Relaxed structures: I-4 Ni3P(101) on C2/c Nb2O5(001)

2 cells of Ni3P(101) on 3 of Nb2O5(001), with [11-1] along [1-10]; the film is strained by +4.2% and +2.8% in the plane and −3.5% along its normal. The learned potential PET-MAD placed the film on the substrate, for up to three pairs of terminations. DFT then relaxed up to 6 Å on each side of the interface, with the rest of the substrate held and the rest of the film rigid, and the same atoms of each slab alone.

The strained slab of I-4 Ni3P(101) alone (72 Ni and 24 P atoms), relaxed in r2SCAN+rVV10:
96
Lattice="2.434 6.385 0 -12.1701 6.385 0 0 0 24" pbc="T T F"
Ni 0.046 1.145 6.771
Ni -6.036 4.334 6.771
Ni 0.01 4.025 6.898
P -2.316 4.057 6.933
Ni -3.646 5.815 6.944
P -8.401 7.25 6.933
Ni -6.077 7.215 6.896
Ni -9.73 9.008 6.944
P 0.838 6.14 7.171
P -5.244 9.33 7.171
Ni -2.55 1.856 7.332
Ni -8.631 5.047 7.331
Ni -1.321 5.952 7.747
Ni -7.404 9.144 7.746
Ni -3.342 8.358 7.767
Ni -9.432 11.552 7.765
P 0.75 2.488 8.253
Ni -4.092 3.709 8.268
P -5.336 5.68 8.252
Ni -10.178 6.899 8.265
Ni -1.376 3.444 8.891
Ni -7.462 6.637 8.891
Ni -0.91 0.914 8.993
Ni -6.995 4.107 8.993
Ni 0.627 4.856 9.156
Ni -5.457 8.047 9.154
Ni -3.409 6.462 9.287
Ni -9.493 9.657 9.287
Ni -1.165 7.813 9.469
Ni -7.249 11.006 9.467
P -1.461 5.588 9.919
P -7.546 8.781 9.918
Ni -3.044 9.077 10.296
Ni -9.128 12.269 10.295
Ni 0.658 2.225 10.439
Ni -5.427 5.417 10.439
Ni -3.118 4.076 10.525
Ni -9.205 7.269 10.524
P -1.831 2.17 10.635
P -7.916 5.362 10.635
P 1.634 4.3 11.007
Ni 0.32 6.4 11.043
P -4.452 7.493 11.007
Ni -5.766 9.592 11.042
Ni -0.692 4.078 11.423
Ni -6.777 7.27 11.423
Ni -2.465 6.622 11.59
Ni -8.55 9.814 11.59
P -4.75 3.938 11.994
P -10.835 7.131 11.994
Ni -3.485 2.111 12.106
Ni -9.57 5.303 12.106
Ni -0.775 1.677 12.534
Ni -6.86 4.869 12.534
Ni -3.852 8.749 12.665
Ni -9.938 11.942 12.665
Ni -4.767 6.195 12.796
Ni -10.852 9.387 12.796
Ni -2.765 4.628 13.018
Ni -8.85 7.821 13.018
Ni -0.49 5.996 13.251
Ni -6.575 9.189 13.251
P -0.792 3.804 13.632
P -6.877 6.997 13.632
Ni -2.332 7.328 14.083
Ni -8.417 10.521 14.083
Ni -4.713 3.517 14.162
Ni -10.797 6.709 14.162
Ni -2.46 2.297 14.278
Ni -8.545 5.49 14.278
P 1.281 6.769 14.334
P -4.804 9.962 14.334
Ni 1.063 4.601 14.705
P -3.726 5.713 14.722
Ni -5.022 7.793 14.705
P -9.811 8.905 14.722
Ni 0.021 2.244 14.977
Ni -6.064 5.436 14.977
Ni -1.773 4.792 15.345
Ni -7.858 7.985 15.345
Ni -0.337 6.685 15.806
Ni -6.422 9.878 15.806
P -1.64 8.521 15.969
P -7.725 11.714 15.969
Ni 2.28 6.287 16.225
Ni -3.805 9.479 16.225
Ni -4.112 4.396 16.424
Ni -3.234 7.014 16.355
Ni -10.197 7.589 16.424
Ni -9.319 10.207 16.355
Ni -1.976 2.696 16.615
Ni -8.061 5.889 16.615
Ni 0.229 4.003 16.783
Ni -5.856 7.195 16.783
P -0.02 1.917 17.222
P -6.105 5.11 17.222
